Relaxed structures: F-43m AlP(100) on R-3m CdCN2(01-12)

4 cells of AlP(100) on 3 of CdCN2(01-12), with [010] along [01-1-1]; the film is strained by −3.0% and −3.5% in the plane and +3.1% along its normal. The learned potential PET-MAD placed the film on the substrate, for up to three pairs of terminations. DFT then relaxed up to 6 Å on each side of the interface, with the rest of the substrate held and the rest of the film rigid, and the same atoms of each slab alone.

The strained slab of F-43m AlP(100) alone (28 Al and 28 P atoms), relaxed in r2SCAN+rVV10:
56
Lattice="0 5.2726 0 -10.5986 0 0 0 0 30.24" pbc="T T F"
Al -6.85 1.897 6.483
Al -1.551 1.897 6.482
P -5.307 0.363 6.588
P -0.007 0.363 6.588
P -8.388 3.436 6.59
P -3.089 3.436 6.59
Al -9.498 1.9 8.054
Al -4.199 1.9 8.054
Al -6.847 4.536 8.058
Al -1.547 4.536 8.057
P -8.165 0.591 9.484
P -2.865 0.591 9.484
P -5.53 3.209 9.485
P -0.231 3.209 9.485
Al -6.847 1.899 10.9
Al -1.547 1.899 10.9
Al -9.496 4.535 10.886
Al -4.197 4.535 10.886
P -5.522 0.58 12.303
P -0.223 0.58 12.303
P -8.172 3.216 12.303
P -2.873 3.216 12.303
Al -9.497 1.898 13.711
Al -4.198 1.898 13.711
Al -6.847 4.534 13.711
Al -1.548 4.534 13.711
P -8.172 0.58 15.119
P -2.873 0.58 15.119
P -5.522 3.216 15.119
P -0.223 3.216 15.119
Al -6.847 1.898 16.527
Al -1.548 1.898 16.527
Al -9.497 4.534 16.527
Al -4.198 4.534 16.527
P -5.522 0.58 17.936
P -0.223 0.58 17.936
P -8.172 3.216 17.936
P -2.873 3.216 17.936
Al -9.499 1.9 19.33
Al -4.2 1.9 19.33
Al -6.85 4.537 19.354
Al -1.551 4.537 19.354
P -8.185 0.595 20.747
P -2.886 0.595 20.747
P -5.512 3.205 20.743
P -0.213 3.205 20.743
Al -6.846 1.9 22.177
Al -1.547 1.9 22.177
Al -9.497 4.536 22.172
Al -4.197 4.536 22.172
P -5.728 0.371 23.626
P -0.429 0.371 23.626
P -7.958 3.433 23.627
P -2.659 3.433 23.627
Al -9.488 1.898 23.663
Al -4.189 1.898 23.663

The interface (28 Al, 21 C, 21 Cd, 42 N and 28 P atoms), relaxed in r2SCAN+rVV10:
140
Lattice="0 5.2726 0 -10.5986 0 0 0 0 53.76" pbc="T T F"
N -8.829 1.879 7.199
N -5.296 1.879 7.199
N -1.763 1.879 7.199
C -8.829 0.704 7.511
C -5.296 0.704 7.511
C -1.764 0.704 7.511
Cd -10.595 3.27 7.598
Cd -7.062 3.27 7.598
Cd -3.53 3.27 7.598
N -8.83 4.783 7.848
N -5.297 4.783 7.848
N -1.764 4.783 7.848
N -7.067 3.132 9.95
N -3.534 3.132 9.95
N -0.001 3.132 9.95
Cd -8.833 4.621 10.287
Cd -5.3 4.621 10.287
Cd -1.768 4.621 10.287
C -7.066 1.978 10.358
C -3.533 1.978 10.358
C 0 1.978 10.358
N -7.065 0.822 10.765
N -3.532 0.822 10.765
N 0.001 0.822 10.765
N -8.832 4.309 12.648
N -5.299 4.309 12.648
N -1.766 4.309 12.648
Cd -7.066 0.538 13.123
Cd -3.533 0.538 13.123
Cd 0 0.538 13.123
C -8.832 3.175 13.123
C -5.299 3.175 13.123
C -1.766 3.175 13.123
N -8.832 2.04 13.599
N -5.299 2.04 13.599
N -1.766 2.04 13.599
N -7.066 0.22 15.469
N -3.533 0.22 15.469
N 0 0.22 15.469
Cd -8.832 1.722 15.945
Cd -5.299 1.722 15.945
Cd -1.766 1.722 15.945
C -7.066 4.358 15.945
C -3.533 4.358 15.945
C 0 4.358 15.945
N -7.066 3.224 16.42
N -3.533 3.224 16.42
N 0 3.224 16.42
N -8.832 1.403 18.29
N -5.299 1.403 18.29
N -1.766 1.403 18.29
C -8.832 0.269 18.766
C -5.299 0.269 18.766
C -1.766 0.269 18.766
Cd -7.066 2.905 18.766
Cd -3.533 2.905 18.766
Cd 0 2.905 18.766
N -8.832 4.407 19.242
N -5.299 4.407 19.242
N -1.766 4.407 19.242
N -10.565 2.619 21.104
N -3.541 2.631 21.069
N -7.106 2.534 21.17
C -3.556 1.49 21.529
Cd -1.784 4.149 21.529
C -10.507 1.484 21.567
Cd -8.82 4.068 21.582
Cd -5.301 4.113 21.576
C -7.154 1.426 21.696
N -10.464 0.348 22.031
N -3.568 0.357 21.992
N -7.191 0.307 22.214
N -5.287 3.818 23.842
N -1.713 3.941 23.764
C -1.68 2.77 24.167
Cd -0.098 0.102 24.318
C -5.316 2.646 24.251
N -9.055 3.614 24.251
Cd -3.507 0.137 24.408
Cd -6.88 5.149 24.512
N -1.677 1.634 24.574
N -5.325 1.512 24.658
C -9.132 2.632 24.939
N -9.312 1.578 25.612
P -8.118 0.698 26.56
P -2.974 4.733 26.779
Al -6.693 2.085 27.983
Al -4.768 3.961 28.036
Al -2.398 1.196 28.09
Al -9.337 4.785 28.246
P -5.88 0.319 29.392
P -0.554 0.403 29.354
P -8.455 2.981 29.366
P -3.275 2.832 29.505
Al -9.837 1.707 30.823
Al -1.862 4.217 30.768
Al -7.185 4.317 30.842
Al -4.57 1.542 30.914
P -8.539 0.341 32.237
P -0.567 2.963 32.25
P -3.172 0.249 32.251
P -5.883 2.953 32.255
Al -7.19 1.627 33.66
Al -1.891 1.627 33.66
Al -9.84 4.263 33.66
Al -4.541 4.263 33.66
P -5.865 0.309 35.068
P -0.566 0.309 35.068
P -8.515 2.945 35.068
P -3.216 2.945 35.068
Al -9.84 1.627 36.477
Al -4.541 1.627 36.477
Al -7.19 4.263 36.477
Al -1.891 4.263 36.477
P -8.515 0.309 37.885
P -3.216 0.309 37.885
P -5.865 2.945 37.885
P -0.566 2.945 37.885
Al -7.19 1.627 39.293
Al -1.891 1.627 39.293
Al -9.84 4.263 39.293
Al -4.541 4.263 39.293
P -5.864 0.312 40.709
P -0.564 0.312 40.709
P -8.514 2.947 40.683
P -3.215 2.947 40.683
Al -9.819 1.646 42.099
Al -4.52 1.646 42.099
Al -7.205 4.249 42.099
Al -1.906 4.249 42.099
P -8.51 0.311 43.52
P -3.21 0.311 43.52
P -5.858 2.95 43.515
P -0.559 2.95 43.515
Al -6.866 1.314 44.849
Al -1.567 1.314 44.849
Al -10.153 4.586 44.855
Al -4.854 4.586 44.855
P -5.871 0.307 46.564
P -0.572 0.307 46.564

The strained slab of F-43m AlP(100) alone (28 Al and 28 P atoms), relaxed in r2SCAN+rVV10:
56
Lattice="0 5.2726 0 -10.5986 0 0 0 0 33.6" pbc="T T F"
P -8.55 0.354 6.7
P -3.256 0.359 6.7
Al -7.52 1.332 8.393
Al -2.222 1.333 8.393
Al -9.533 4.6 8.392
Al -4.235 4.6 8.392
P -5.879 0.326 9.737
P -0.58 0.326 9.736
P -8.524 2.968 9.743
P -3.224 2.969 9.743
Al -9.865 1.659 11.162
Al -4.565 1.659 11.163
Al -7.189 4.272 11.17
Al -1.889 4.272 11.17
P -8.528 0.33 12.566
P -3.229 0.329 12.566
P -5.876 2.963 12.583
P -0.577 2.963 12.583
Al -7.2 1.644 13.984
Al -1.901 1.644 13.984
Al -9.85 4.281 13.984
Al -4.551 4.281 13.984
P -5.876 0.326 15.392
P -0.576 0.326 15.392
P -8.525 2.963 15.392
P -3.226 2.963 15.392
Al -9.85 1.644 16.8
Al -4.551 1.644 16.8
Al -7.2 4.281 16.8
Al -1.901 4.281 16.8
P -8.525 0.326 18.209
P -3.226 0.326 18.209
P -5.876 2.963 18.209
P -0.576 2.963 18.209
Al -7.2 1.644 19.617
Al -1.901 1.644 19.617
Al -9.85 4.281 19.617
Al -4.551 4.281 19.617
P -5.874 0.33 21.033
P -0.575 0.33 21.033
P -8.524 2.965 21.006
P -3.225 2.965 21.006
Al -9.83 1.664 22.423
Al -4.53 1.664 22.423
Al -7.215 4.266 22.423
Al -1.916 4.266 22.423
P -8.52 0.329 23.844
P -3.22 0.329 23.844
P -5.868 2.968 23.838
P -0.569 2.968 23.838
Al -6.876 1.332 25.172
Al -1.577 1.332 25.172
Al -10.163 4.603 25.179
Al -4.864 4.603 25.179
P -5.881 0.325 26.888
P -0.582 0.325 26.888
